Relaxed structures from a DFT study of these cases:
- aniline adsorbed on hydroxylated hexagonal La2O3(0001), with 10.0 OH per nm²
- the reaction OH* + aniline → NHPh* + H2O on hydroxylated hexagonal La2O3(0001), with 10.0 OH per nm²
- the reaction aniline → NHPh* + H* (by N-H scission) on hydroxylated hexagonal La2O3(0001), with 10.0 OH per nm²

They can include metastable forms and reference structures, such as a clean host or a free molecule. Learned potentials proposed many of the starting structures, and made any amorphous part.

A slab (C6H19La36NO60), relaxed in r2SCAN+rVV10 with the first 45 atoms held:
122
Lattice="11.7859 0 0 -5.893 10.2069 0 0 0 32.5" pbc="T T F"
O 1.963 1.134 6
O 5.892 1.134 6
O 9.82 1.134 6
O -0.001 4.536 6
O 3.927 4.536 6
O 7.856 4.536 6
O -1.966 7.938 6
O 1.963 7.938 6
O 5.892 7.938 6
La -0.001 2.267 6.603
La 3.928 2.267 6.603
La 7.856 2.267 6.603
La -1.965 5.67 6.603
La 1.963 5.67 6.603
La 5.892 5.67 6.603
La -3.93 9.072 6.603
La -0.001 9.072 6.603
La 3.928 9.072 6.603
O 3.926 0 8.106
O 7.855 0 8.106
O 11.784 0 8.106
O 1.962 3.402 8.106
O 5.891 3.402 8.106
O 9.82 3.402 8.106
O -0.002 6.805 8.106
O 3.926 6.805 8.106
O 7.855 6.805 8.106
La 1.96 1.131 9.585
La 5.888 1.131 9.585
La 9.817 1.131 9.585
La -0.005 4.533 9.585
La 3.924 4.533 9.585
La 7.853 4.533 9.585
La -1.969 7.936 9.585
La 1.96 7.936 9.585
La 5.888 7.936 9.585
O -0.004 2.265 10.241
O 3.924 2.265 10.241
O 7.853 2.265 10.241
O -1.968 5.668 10.241
O 1.96 5.668 10.241
O 5.889 5.668 10.241
O -3.933 9.07 10.241
O -0.004 9.07 10.241
O 3.924 9.07 10.241
O 5.903 1.058 12.011
O 1.885 1.184 12.042
O 9.89 1.155 12.047
O 5.888 7.933 11.96
O 3.998 4.562 12.077
O 7.804 4.572 12.109
O -1.952 7.916 12.138
O 1.89 7.871 12.107
O 0.001 4.555 12.252
La 3.928 2.215 12.689
La 7.881 2.221 12.684
La -2.043 5.642 12.739
La 5.883 5.779 12.736
La 3.931 9.049 12.723
La -4.002 9.116 12.738
La -0.003 9.087 12.672
La -0.005 2.256 12.794
La 2.067 5.634 12.755
O 5.95 2.781 14.232
O 5.667 9.868 14.239
O 9.349 3.197 14.329
O 4.014 7.068 14.256
O -4.064 7.331 14.328
O 8.09 0.131 14.353
O 3.617 0.232 14.387
O 2.608 3.249 14.35
H 5.913 3.662 14.689
O -0.059 8.704 15.021
O -1.738 5.844 15.1
O 1.613 5.836 15.135
O 5.945 5.195 15.248
O 0.108 2.35 15.397
La 9.919 1.148 15.597
La 5.851 7.788 15.749
La 5.944 0.802 15.788
La 3.712 4.729 15.813
La -2.131 8.02 15.85
La 2.204 1.423 15.896
La 8.116 4.579 15.87
La 1.933 7.97 15.981
La -0.043 4.61 16.134
O 7.841 2.231 16.711
O 3.995 9.236 16.749
O 4.452 2.55 16.753
O -4.577 9.566 16.876
O 7.842 6.706 17.187
O -0.115 6.877 17.296
O -1.805 9.979 17.336
O 1.858 3.56 17.398
O 3.803 6.534 17.357
H -3.982 9.393 17.616
O 1.056 9.671 17.587
H 7.91 2.163 17.669
H 4.296 2.303 17.67
O -2.004 4.249 17.73
H 4.049 9.175 17.709
H -1.122 9.836 18.006
H 7.824 6.709 18.147
H -0.011 7.365 18.118
H -0.091 1.618 18.249
H 1.684 10.05 18.209
N 10.693 1.716 18.348
H -1.406 2.705 18.331
H 2.153 3.742 18.294
H -1.908 5.05 18.259
H 3.799 6.798 18.281
H 5.768 9.615 19.214
C 10.122 0.903 19.314
H 8.473 2.229 19.693
C 4.815 9.883 19.662
C 8.9 1.253 19.905
C 4.172 9.023 20.542
C 8.266 0.381 20.78
H 4.643 8.08 20.799
C 2.942 9.359 21.098
H 7.319 0.669 21.221
H 2.442 8.682 21.778

A slab (C6H19La36NO60), relaxed in r2SCAN+rVV10 with the first 45 atoms held:
122
Lattice="11.7859 0 0 -5.893 10.2069 0 0 0 32.5" pbc="T T F"
O 1.963 1.134 6
O 5.892 1.134 6
O 9.82 1.134 6
O -0.001 4.536 6
O 3.927 4.536 6
O 7.856 4.536 6
O -1.966 7.938 6
O 1.963 7.938 6
O 5.892 7.938 6
La -0.001 2.267 6.603
La 3.928 2.267 6.603
La 7.856 2.267 6.603
La -1.965 5.67 6.603
La 1.963 5.67 6.603
La 5.892 5.67 6.603
La -3.93 9.072 6.603
La -0.001 9.072 6.603
La 3.928 9.072 6.603
O 3.926 0 8.106
O 7.855 0 8.106
O 11.784 0 8.106
O 1.962 3.402 8.106
O 5.891 3.402 8.106
O 9.82 3.402 8.106
O -0.002 6.805 8.106
O 3.926 6.805 8.106
O 7.855 6.805 8.106
La 1.96 1.131 9.585
La 5.888 1.131 9.585
La 9.817 1.131 9.585
La -0.005 4.533 9.585
La 3.924 4.533 9.585
La 7.853 4.533 9.585
La -1.969 7.936 9.585
La 1.96 7.936 9.585
La 5.888 7.936 9.585
O -0.004 2.265 10.241
O 3.924 2.265 10.241
O 7.853 2.265 10.241
O -1.968 5.668 10.241
O 1.96 5.668 10.241
O 5.889 5.668 10.241
O -3.933 9.07 10.241
O -0.004 9.07 10.241
O 3.924 9.07 10.241
O 5.879 1.057 12.018
O 1.902 1.166 12.03
O 9.886 1.179 12.029
O 5.881 7.927 11.958
O 3.964 4.571 12.1
O 7.788 4.555 12.091
O -1.903 7.881 12.104
O 1.932 7.923 12.132
O -0.004 4.548 12.26
La 3.897 2.23 12.677
La 7.866 2.21 12.693
La -2.057 5.639 12.73
La 2.031 5.653 12.748
La 5.89 5.769 12.715
La -3.959 9.068 12.718
La -0.01 9.085 12.673
La 3.997 9.121 12.741
La -0.004 2.223 12.817
O -5.724 9.966 14.119
O 5.864 2.804 14.197
O -4.051 7.06 14.234
O 2.393 3.218 14.307
O 9.254 3.224 14.345
O 4.023 7.287 14.305
O 3.678 0.133 14.359
O 8.149 0.259 14.445
H 5.844 3.664 14.691
O 0.05 8.717 15.043
O -1.629 5.883 15.099
O 1.701 5.89 15.128
O 5.803 5.203 15.246
O -0.089 2.328 15.547
La 1.903 1.19 15.634
La 8.065 4.745 15.73
La 5.895 7.721 15.713
La 5.841 0.825 15.77
La 3.625 4.631 15.855
La -1.983 8.006 15.947
La 2.124 8.065 15.894
La 9.586 1.443 15.956
La 0.007 4.627 16.12
O 4.02 2.326 16.619
O -4.124 9.21 16.616
O 7.321 2.592 16.726
O 4.371 9.407 16.654
O 7.926 6.557 17.311
O 3.899 6.654 17.255
O 0.004 6.937 17.333
O -1.967 3.745 17.384
O 1.657 10.046 17.379
H 4.086 2.17 17.565
H -4.107 9.077 17.569
H 4.21 9.307 17.601
O -1.389 9.855 17.569
H 7.453 2.433 17.665
O 1.912 4.097 17.696
H -0.647 9.464 18.046
H 3.988 6.762 18.206
H -2.262 3.985 18.267
H 7.9 6.63 18.268
H -0.014 7.015 18.291
H 1.564 10.047 18.334
H 1.962 2.401 18.406
H 1.969 4.797 18.354
N 1.939 1.371 18.494
H 2.826 0.885 18.589
H -0.463 2.448 18.694
C 0.846 0.784 19.091
C -0.392 1.447 19.105
C 10.269 0.819 19.613
H 9.323 1.353 19.615
C -4.977 9.696 19.629
H -4.014 9.194 19.675
C 5.669 9.072 20.118
C 4.439 9.724 20.111
H 5.748 8.071 20.528
H 3.556 9.239 20.509

A slab (C6H19La36NO60), relaxed in r2SCAN+rVV10 with the first 45 atoms held:
122
Lattice="11.7859 0 0 -5.893 10.2069 0 0 0 32.5" pbc="T T F"
O 1.963 1.134 6
O 5.892 1.134 6
O 9.82 1.134 6
O -0.001 4.536 6
O 3.927 4.536 6
O 7.856 4.536 6
O -1.966 7.938 6
O 1.963 7.938 6
O 5.892 7.938 6
La -0.001 2.267 6.603
La 3.928 2.267 6.603
La 7.856 2.267 6.603
La -1.965 5.67 6.603
La 1.963 5.67 6.603
La 5.892 5.67 6.603
La -3.93 9.072 6.603
La -0.001 9.072 6.603
La 3.928 9.072 6.603
O 3.926 0 8.106
O 7.855 0 8.106
O 11.784 0 8.106
O 1.962 3.402 8.106
O 5.891 3.402 8.106
O 9.82 3.402 8.106
O -0.002 6.805 8.106
O 3.926 6.805 8.106
O 7.855 6.805 8.106
La 1.96 1.131 9.585
La 5.888 1.131 9.585
La 9.817 1.131 9.585
La -0.005 4.533 9.585
La 3.924 4.533 9.585
La 7.853 4.533 9.585
La -1.969 7.936 9.585
La 1.96 7.936 9.585
La 5.888 7.936 9.585
O -0.004 2.265 10.241
O 3.924 2.265 10.241
O 7.853 2.265 10.241
O -1.968 5.668 10.241
O 1.96 5.668 10.241
O 5.889 5.668 10.241
O -3.933 9.07 10.241
O -0.004 9.07 10.241
O 3.924 9.07 10.241
O 5.879 1.046 12.012
O 1.893 1.157 12.04
O 9.892 1.182 12.043
O 5.884 7.932 11.964
O 3.973 4.572 12.101
O 7.783 4.577 12.081
O -1.918 7.878 12.116
O 1.938 7.902 12.134
O -0.002 4.565 12.252
La 3.906 2.215 12.675
La 7.851 2.222 12.676
La 5.887 5.781 12.738
La -3.96 9.073 12.747
La -0.004 9.069 12.658
La 3.987 9.114 12.743
La 0.003 2.253 12.792
La -2.063 5.636 12.754
La 2.044 5.638 12.762
O 5.861 2.792 14.199
O 6.026 9.87 14.24
O 2.486 3.192 14.312
O 9.165 3.256 14.341
O -4.051 7.12 14.295
O 4.029 7.301 14.324
O 3.644 0.123 14.397
O 8.139 0.252 14.388
H 5.864 3.66 14.678
O 0.048 8.656 14.995
O -1.668 5.854 15.14
O 1.737 5.795 15.167
O -0.113 2.372 15.322
O 5.822 5.19 15.26
La 5.889 0.775 15.728
La 1.917 1.29 15.696
La 5.898 7.83 15.742
La 9.631 1.427 15.84
La 8.059 4.729 15.798
La 3.665 4.557 15.89
La -1.995 8.014 15.945
La 2.109 7.997 15.881
La -0.006 4.628 16.204
O 4.12 2.203 16.638
O 7.315 2.537 16.809
O 4.328 9.442 16.79
O -4.087 9.386 16.864
O 3.963 6.601 17.28
O 7.901 6.656 17.304
O 0.085 6.892 17.296
O 1.811 3.488 17.368
O -1.942 3.599 17.362
O 1.703 9.954 17.387
H 7.555 2.095 17.633
H 4.056 2.185 17.602
H 3.793 9.448 17.595
O -1.094 9.663 17.561
H -4.086 8.967 17.729
H 6.144 3.769 17.947
H 0.953 9.789 17.98
H -1.78 10.131 18.045
H -0.026 7.363 18.127
H 5.298 5.245 18.224
H 3.85 6.973 18.159
H 2.058 3.409 18.295
H 9.557 3.582 18.279
H 7.868 6.496 18.251
N 5.605 4.348 18.589
H 5.753 1.781 19.225
C 4.732 3.673 19.414
C 4.912 2.302 19.672
H 3.487 5.378 19.836
C 3.646 4.322 20.021
C 4.019 1.609 20.477
H 4.181 0.551 20.649
C 2.763 3.618 20.829
C 2.934 2.256 21.06
H 1.928 4.143 21.276
H 2.238 1.713 21.687

A slab (C6H19La36NO60), relaxed in r2SCAN+rVV10 with the first 45 atoms held:
122
Lattice="11.7859 0 0 -5.893 10.2069 0 0 0 32.5" pbc="T T F"
O 1.963 1.134 6
O 5.892 1.134 6
O 9.82 1.134 6
O -0.001 4.536 6
O 3.927 4.536 6
O 7.856 4.536 6
O -1.966 7.938 6
O 1.963 7.938 6
O 5.892 7.938 6
La -0.001 2.267 6.603
La 3.928 2.267 6.603
La 7.856 2.267 6.603
La -1.965 5.67 6.603
La 1.963 5.67 6.603
La 5.892 5.67 6.603
La -3.93 9.072 6.603
La -0.001 9.072 6.603
La 3.928 9.072 6.603
O 3.926 0 8.106
O 7.855 0 8.106
O 11.784 0 8.106
O 1.962 3.402 8.106
O 5.891 3.402 8.106
O 9.82 3.402 8.106
O -0.002 6.805 8.106
O 3.926 6.805 8.106
O 7.855 6.805 8.106
La 1.96 1.131 9.585
La 5.888 1.131 9.585
La 9.817 1.131 9.585
La -0.005 4.533 9.585
La 3.924 4.533 9.585
La 7.853 4.533 9.585
La -1.969 7.936 9.585
La 1.96 7.936 9.585
La 5.888 7.936 9.585
O -0.004 2.265 10.241
O 3.924 2.265 10.241
O 7.853 2.265 10.241
O -1.968 5.668 10.241
O 1.96 5.668 10.241
O 5.889 5.668 10.241
O -3.933 9.07 10.241
O -0.004 9.07 10.241
O 3.924 9.07 10.241
O 5.893 7.931 11.95
O 5.883 1.048 12.016
O 1.899 1.178 12.033
O 9.876 1.169 12.04
O 3.986 4.559 12.087
O 7.796 4.565 12.092
O -1.924 7.898 12.123
O 1.922 7.902 12.131
O -0.009 4.56 12.281
La 3.912 2.22 12.683
La 7.858 2.217 12.684
La 2.054 5.643 12.741
La 5.885 5.78 12.721
La -3.985 9.104 12.744
La -0.004 9.073 12.665
La 3.989 9.094 12.745
La -0.006 2.225 12.806
La -2.063 5.647 12.752
O 5.911 9.91 14.141
O 5.882 2.773 14.221
O 4.064 7.154 14.248
O 2.519 3.232 14.336
O 9.236 3.219 14.347
O -4.042 7.209 14.294
O 3.616 0.216 14.445
O 8.117 0.216 14.433
H 5.89 3.65 14.685
O -0.024 8.704 15.023
O -1.718 5.856 15.139
O 1.695 5.867 15.117
O 5.9 5.182 15.24
O -0.019 2.36 15.368
La 5.902 7.771 15.707
La 5.891 0.795 15.773
La 2.024 1.385 15.792
La 9.723 1.382 15.81
La 3.694 4.685 15.818
La 8.084 4.655 15.852
La -2.072 8.022 15.942
La 2.042 8.03 15.903
La -0.004 4.652 16.122
O 4.193 9.325 16.61
O 4.238 2.377 16.735
O 7.513 2.392 16.76
O -4.207 9.382 16.794
O 3.91 6.605 17.262
O 7.89 6.605 17.284
O 0.021 6.888 17.281
O -1.851 3.631 17.396
O 1.876 3.661 17.391
H 4.047 9.099 17.536
O -1.27 9.727 17.56
O 1.493 9.796 17.593
H 7.569 2.067 17.666
H 4.167 2.37 17.694
H -4.288 9.266 17.747
H 0.622 9.636 17.997
H -1.943 10.142 18.107
H 7.85 6.752 18.231
H 3.882 6.928 18.166
H -0.048 7.277 18.157
H 9.645 3.648 18.311
H 2.088 3.739 18.324
H 0.094 2.495 18.745
H 9.725 1.31 18.804
H 2.653 9.432 19.053
C 10.622 0.828 19.18
C 0.048 1.5 19.173
N 3.455 9.027 19.557
C 1.191 0.904 19.702
H 2.136 1.436 19.712
C 4.63 9.729 19.687
H 3.278 8.259 20.18
C 5.782 9.142 20.233
C -4.799 9.832 20.245
H 5.726 8.135 20.634
H -3.923 9.359 20.678

A slab (C6H19La36NO60), relaxed in r2SCAN+rVV10 with the first 45 atoms held:
122
Lattice="11.7859 0 0 -5.893 10.2069 0 0 0 32.5" pbc="T T F"
O 1.963 1.134 6
O 5.892 1.134 6
O 9.82 1.134 6
O -0.001 4.536 6
O 3.927 4.536 6
O 7.856 4.536 6
O -1.966 7.938 6
O 1.963 7.938 6
O 5.892 7.938 6
La -0.001 2.267 6.603
La 3.928 2.267 6.603
La 7.856 2.267 6.603
La -1.965 5.67 6.603
La 1.963 5.67 6.603
La 5.892 5.67 6.603
La -3.93 9.072 6.603
La -0.001 9.072 6.603
La 3.928 9.072 6.603
O 3.926 0 8.106
O 7.855 0 8.106
O 11.784 0 8.106
O 1.962 3.402 8.106
O 5.891 3.402 8.106
O 9.82 3.402 8.106
O -0.002 6.805 8.106
O 3.926 6.805 8.106
O 7.855 6.805 8.106
La 1.96 1.131 9.585
La 5.888 1.131 9.585
La 9.817 1.131 9.585
La -0.005 4.533 9.585
La 3.924 4.533 9.585
La 7.853 4.533 9.585
La -1.969 7.936 9.585
La 1.96 7.936 9.585
La 5.888 7.936 9.585
O -0.004 2.265 10.241
O 3.924 2.265 10.241
O 7.853 2.265 10.241
O -1.968 5.668 10.241
O 1.96 5.668 10.241
O 5.889 5.668 10.241
O -3.933 9.07 10.241
O -0.004 9.07 10.241
O 3.924 9.07 10.241
O 5.898 1.057 12.017
O 1.892 1.178 12.027
O 9.875 1.167 12.027
O 5.895 7.927 11.958
O 3.991 4.554 12.091
O 7.814 4.573 12.1
O -1.941 7.923 12.132
O 1.895 7.881 12.105
O -0.004 4.547 12.258
La 3.911 2.209 12.694
La 7.881 2.23 12.677
La 2.047 5.638 12.728
La -2.038 5.653 12.747
La 5.889 5.769 12.716
La -4.006 9.121 12.742
La 0.003 9.086 12.674
La 3.951 9.071 12.718
La -0.004 2.219 12.818
O 5.717 9.981 14.109
O 5.915 2.802 14.196
O 4.041 7.066 14.241
O 2.52 3.222 14.345
O 9.385 3.219 14.308
O -4.036 7.288 14.307
O 8.099 0.134 14.355
O 3.627 0.256 14.447
H 5.933 3.661 14.691
O -0.058 8.717 15.042
O -1.711 5.892 15.127
O 1.618 5.881 15.093
O 5.972 5.202 15.248
La 9.876 1.191 15.635
O 0.08 2.329 15.555
La 3.71 4.743 15.728
La 5.882 7.717 15.72
La 5.938 0.823 15.772
La 8.152 4.63 15.853
La 1.977 8.006 15.94
La -2.133 8.067 15.893
La 2.191 1.441 15.958
La -0.017 4.629 16.119
O 7.757 2.325 16.619
O 4.117 9.211 16.613
O 4.454 2.593 16.724
O -4.379 9.406 16.651
O 3.849 6.561 17.309
O 7.88 6.653 17.254
O -0.009 6.937 17.332
O 1.961 3.752 17.384
O -1.667 10.047 17.378
H 7.696 2.171 17.567
H 4.089 9.069 17.563
H -4.219 9.31 17.599
O 1.379 9.853 17.567
H 4.326 2.432 17.664
O -1.924 4.096 17.694
H 0.64 9.457 18.044
H 7.799 6.76 18.205
H 2.246 3.985 18.271
H 3.863 6.599 18.268
H 0.014 7.013 18.29
H -1.569 10.04 18.333
H 9.82 2.393 18.407
H -1.978 4.794 18.355
N 9.848 1.364 18.488
H 8.963 0.876 18.592
H 0.456 2.456 18.68
C 10.948 0.782 19.081
C 0.394 1.455 19.091
C 1.527 0.835 19.595
H 2.468 1.377 19.593
C 4.996 9.695 19.62
H 4.038 9.185 19.67
C 6.143 9.079 20.105
C -4.418 9.74 20.092
H 6.073 8.078 20.515
H -3.529 9.262 20.486

A slab (C6H19La36NO60), relaxed in r2SCAN+rVV10 with the first 45 atoms held:
122
Lattice="11.7859 0 0 -5.893 10.2069 0 0 0 32.5" pbc="T T F"
O 1.963 1.134 6
O 5.892 1.134 6
O 9.82 1.134 6
O -0.001 4.536 6
O 3.927 4.536 6
O 7.856 4.536 6
O -1.966 7.938 6
O 1.963 7.938 6
O 5.892 7.938 6
La -0.001 2.267 6.603
La 3.928 2.267 6.603
La 7.856 2.267 6.603
La -1.965 5.67 6.603
La 1.963 5.67 6.603
La 5.892 5.67 6.603
La -3.93 9.072 6.603
La -0.001 9.072 6.603
La 3.928 9.072 6.603
O 3.926 0 8.106
O 7.855 0 8.106
O 11.784 0 8.106
O 1.962 3.402 8.106
O 5.891 3.402 8.106
O 9.82 3.402 8.106
O -0.002 6.805 8.106
O 3.926 6.805 8.106
O 7.855 6.805 8.106
La 1.96 1.131 9.585
La 5.888 1.131 9.585
La 9.817 1.131 9.585
La -0.005 4.533 9.585
La 3.924 4.533 9.585
La 7.853 4.533 9.585
La -1.969 7.936 9.585
La 1.96 7.936 9.585
La 5.888 7.936 9.585
O -0.004 2.265 10.241
O 3.924 2.265 10.241
O 7.853 2.265 10.241
O -1.968 5.668 10.241
O 1.96 5.668 10.241
O 5.889 5.668 10.241
O -3.933 9.07 10.241
O -0.004 9.07 10.241
O 3.924 9.07 10.241
O 5.882 1.05 12.007
O 1.892 1.159 12.037
O 9.887 1.177 12.047
O 5.884 7.936 11.958
O 3.979 4.562 12.101
O 7.778 4.568 12.084
O -1.917 7.885 12.121
O 1.937 7.91 12.14
O -0.001 4.559 12.252
La 3.908 2.209 12.682
La 7.852 2.219 12.691
La -2.064 5.632 12.742
La 2.049 5.641 12.742
La 5.884 5.784 12.734
La -3.967 9.078 12.745
La -0.006 9.079 12.665
La 0.001 2.248 12.796
La 3.992 9.11 12.75
O 5.85 2.755 14.231
O 6.01 9.859 14.238
O 2.479 3.183 14.319
O 9.206 3.266 14.332
O -4.05 7.146 14.301
O 4.058 7.257 14.298
O 3.618 0.136 14.416
O 8.142 0.263 14.433
H 5.88 3.635 14.688
O 0.034 8.706 15.006
O 1.738 5.814 15.117
O -1.661 5.876 15.098
O 5.851 5.179 15.239
O -0.082 2.348 15.334
La 1.942 1.289 15.713
La 5.894 7.813 15.732
La 5.913 0.791 15.821
La 8.073 4.729 15.81
La 9.657 1.442 15.854
La 3.682 4.583 15.854
La -2.008 8.026 15.907
La 2.09 7.995 15.876
La 0.004 4.636 16.129
O 4.157 2.255 16.727
O 7.448 2.481 16.737
O 4.244 9.395 16.727
O -4.153 9.416 16.92
O 3.89 6.603 17.236
O 0.057 6.88 17.249
O -1.924 3.725 17.342
O 7.914 6.692 17.299
O 1.88 3.575 17.382
O 1.603 9.776 17.535
H 3.836 9.181 17.573
O -1.172 9.652 17.57
H 3.909 2.341 17.653
H 7.695 2.35 17.663
H -4.09 8.843 17.691
H 0.772 9.586 18.001
H -1.894 10.096 18.021
H -0.023 7.288 18.116
H 7.982 6.52 18.242
H 3.835 6.62 18.195
H 1.697 3.46 18.32
H -2.001 3.581 18.29
H 11.009 0.24 18.517
H 8.48 0.539 18.818
H 1.463 0.915 19.172
C 11.125 1.041 19.239
N 8.715 1.377 19.37
C 0.616 1.436 19.609
C 9.998 1.677 19.786
H 7.977 1.647 20.001
C 0.818 2.467 20.522
C 10.208 2.71 20.715
H 1.819 2.766 20.811
C -0.295 3.098 21.07
H 9.35 3.215 21.147
H -0.165 3.903 21.784

A slab (H12La36O60), relaxed in r2SCAN+rVV10 with the first 45 atoms held:
108
Lattice="11.7859 0 0 -5.893 10.2069 0 0 0 32.5" pbc="T T F"
O 1.963 1.134 6
O 5.892 1.134 6
O 9.82 1.134 6
O -0.001 4.536 6
O 3.927 4.536 6
O 7.856 4.536 6
O -1.966 7.938 6
O 1.963 7.938 6
O 5.892 7.938 6
La -0.001 2.267 6.603
La 3.928 2.267 6.603
La 7.856 2.267 6.603
La -1.965 5.67 6.603
La 1.963 5.67 6.603
La 5.892 5.67 6.603
La -3.93 9.072 6.603
La -0.001 9.072 6.603
La 3.928 9.072 6.603
O 3.926 0 8.106
O 7.855 0 8.106
O 11.784 0 8.106
O 1.962 3.402 8.106
O 5.891 3.402 8.106
O 9.82 3.402 8.106
O -0.002 6.805 8.106
O 3.926 6.805 8.106
O 7.855 6.805 8.106
La 1.96 1.131 9.585
La 5.888 1.131 9.585
La 9.817 1.131 9.585
La -0.005 4.533 9.585
La 3.924 4.533 9.585
La 7.853 4.533 9.585
La -1.969 7.936 9.585
La 1.96 7.936 9.585
La 5.888 7.936 9.585
O -0.004 2.265 10.241
O 3.924 2.265 10.241
O 7.853 2.265 10.241
O -1.968 5.668 10.241
O 1.96 5.668 10.241
O 5.889 5.668 10.241
O -3.933 9.07 10.241
O -0.004 9.07 10.241
O 3.924 9.07 10.241
O 5.896 1.046 12.012
O 1.892 1.179 12.045
O 9.883 1.163 12.041
O 5.897 7.934 11.962
O 4.002 4.572 12.079
O 7.805 4.573 12.099
O -1.953 7.904 12.133
O 1.9 7.878 12.118
O -0.013 4.564 12.271
La 3.928 2.223 12.685
La 7.868 2.218 12.672
La 2.059 5.633 12.747
La 5.891 5.783 12.738
La -0.01 9.069 12.665
La 3.952 9.073 12.738
La -0.002 2.247 12.791
La -2.059 5.644 12.768
La -3.999 9.112 12.75
O 5.938 2.779 14.209
O 5.711 9.862 14.241
O 9.277 3.192 14.329
O 2.602 3.266 14.339
O 4.027 7.125 14.282
O -4.038 7.328 14.342
O 8.118 0.112 14.395
O 3.65 0.259 14.41
H 5.909 3.655 14.673
O -0.073 8.638 15.008
O 1.642 5.866 15.113
O 5.954 5.192 15.231
O -1.774 5.795 15.174
O 0.107 2.351 15.31
La 5.895 0.772 15.744
La 9.866 1.284 15.676
La 3.72 4.741 15.799
La 5.86 7.822 15.762
La 2.177 1.429 15.871
La 8.088 4.53 15.917
La -2.133 7.985 15.907
La 2.017 8.024 15.888
La -0.005 4.609 16.13
O 7.653 2.211 16.746
O 4.42 2.539 16.705
O 4.127 9.378 16.844
O -4.379 9.452 16.768
O 3.844 6.616 17.287
O 7.879 6.602 17.257
O -0.041 6.917 17.318
O -1.785 3.537 17.391
O 1.911 3.615 17.371
O -1.734 9.985 17.388
O 1.286 9.758 17.531
H 7.672 1.749 17.594
H 4.297 2.355 17.641
H -3.912 9.383 17.608
H 3.732 9.324 17.721
H 0.609 9.226 17.967
H 7.845 6.684 18.213
H 3.862 6.839 18.22
H 9.675 3.276 18.254
H 2.125 3.672 18.305
H -0.053 6.918 18.279
H -1.361 10.049 18.271

A slab (H12La36O60), relaxed in r2SCAN+rVV10 with the first 45 atoms held:
108
Lattice="11.7859 0 0 -5.893 10.2069 0 0 0 32.5" pbc="T T F"
O 1.963 1.134 6
O 5.892 1.134 6
O 9.82 1.134 6
O -0.001 4.536 6
O 3.927 4.536 6
O 7.856 4.536 6
O -1.966 7.938 6
O 1.963 7.938 6
O 5.892 7.938 6
La -0.001 2.267 6.603
La 3.928 2.267 6.603
La 7.856 2.267 6.603
La -1.965 5.67 6.603
La 1.963 5.67 6.603
La 5.892 5.67 6.603
La -3.93 9.072 6.603
La -0.001 9.072 6.603
La 3.928 9.072 6.603
O 3.926 0 8.106
O 7.855 0 8.106
O 11.784 0 8.106
O 1.962 3.402 8.106
O 5.891 3.402 8.106
O 9.82 3.402 8.106
O -0.002 6.805 8.106
O 3.926 6.805 8.106
O 7.855 6.805 8.106
La 1.96 1.131 9.585
La 5.888 1.131 9.585
La 9.817 1.131 9.585
La -0.005 4.533 9.585
La 3.924 4.533 9.585
La 7.853 4.533 9.585
La -1.969 7.936 9.585
La 1.96 7.936 9.585
La 5.888 7.936 9.585
O -0.004 2.265 10.241
O 3.924 2.265 10.241
O 7.853 2.265 10.241
O -1.968 5.668 10.241
O 1.96 5.668 10.241
O 5.889 5.668 10.241
O -3.933 9.07 10.241
O -0.004 9.07 10.241
O 3.924 9.07 10.241
O 5.897 1.048 12.011
O 1.888 1.181 12.045
O 9.886 1.159 12.041
O 5.891 7.935 11.962
O 3.997 4.574 12.081
O 7.805 4.57 12.107
O -1.95 7.905 12.13
O 1.907 7.879 12.121
O -0.007 4.562 12.258
La 3.926 2.222 12.684
La 7.87 2.213 12.677
La 5.891 5.783 12.736
La -3.997 9.113 12.746
La -0.009 9.072 12.66
La 3.953 9.074 12.746
La -0.008 2.249 12.797
La -2.051 5.644 12.751
La 2.057 5.632 12.753
O 5.93 2.777 14.209
O 5.751 9.866 14.243
O 9.288 3.175 14.33
O 2.603 3.262 14.344
O 4.034 7.144 14.308
O -4.054 7.291 14.321
O 8.144 0.131 14.41
O 3.635 0.248 14.395
H 5.9 3.651 14.676
O -0.054 8.663 14.992
O -1.749 5.796 15.141
O 1.66 5.851 15.128
O 5.933 5.19 15.234
O 0.09 2.359 15.33
La 9.851 1.283 15.699
La 5.881 7.828 15.744
La 5.879 0.774 15.759
La 3.717 4.724 15.821
La 2.149 1.42 15.852
La 8.092 4.571 15.865
La -2.116 7.991 15.894
La 1.988 8.014 15.919
La -0.008 4.626 16.165
O 7.62 2.243 16.71
O 4.376 2.501 16.733
O -4.347 9.447 16.794
O 4.074 9.396 16.895
O 7.877 6.598 17.234
O 3.855 6.663 17.324
O -0.082 6.878 17.281
O -1.849 3.534 17.396
O 1.897 3.623 17.388
O -1.683 9.909 17.399
H 4.265 2.21 17.645
H -3.834 9.398 17.611
O 1.119 9.662 17.559
H 7.739 2.224 17.664
H 4.077 8.897 17.717
H -0.944 9.757 18.007
H 1.877 10.077 17.98
H 0.023 7.346 18.114
H 7.878 6.735 18.185
H -1.938 3.467 18.349
H 2.146 3.588 18.315
H 3.805 6.557 18.277
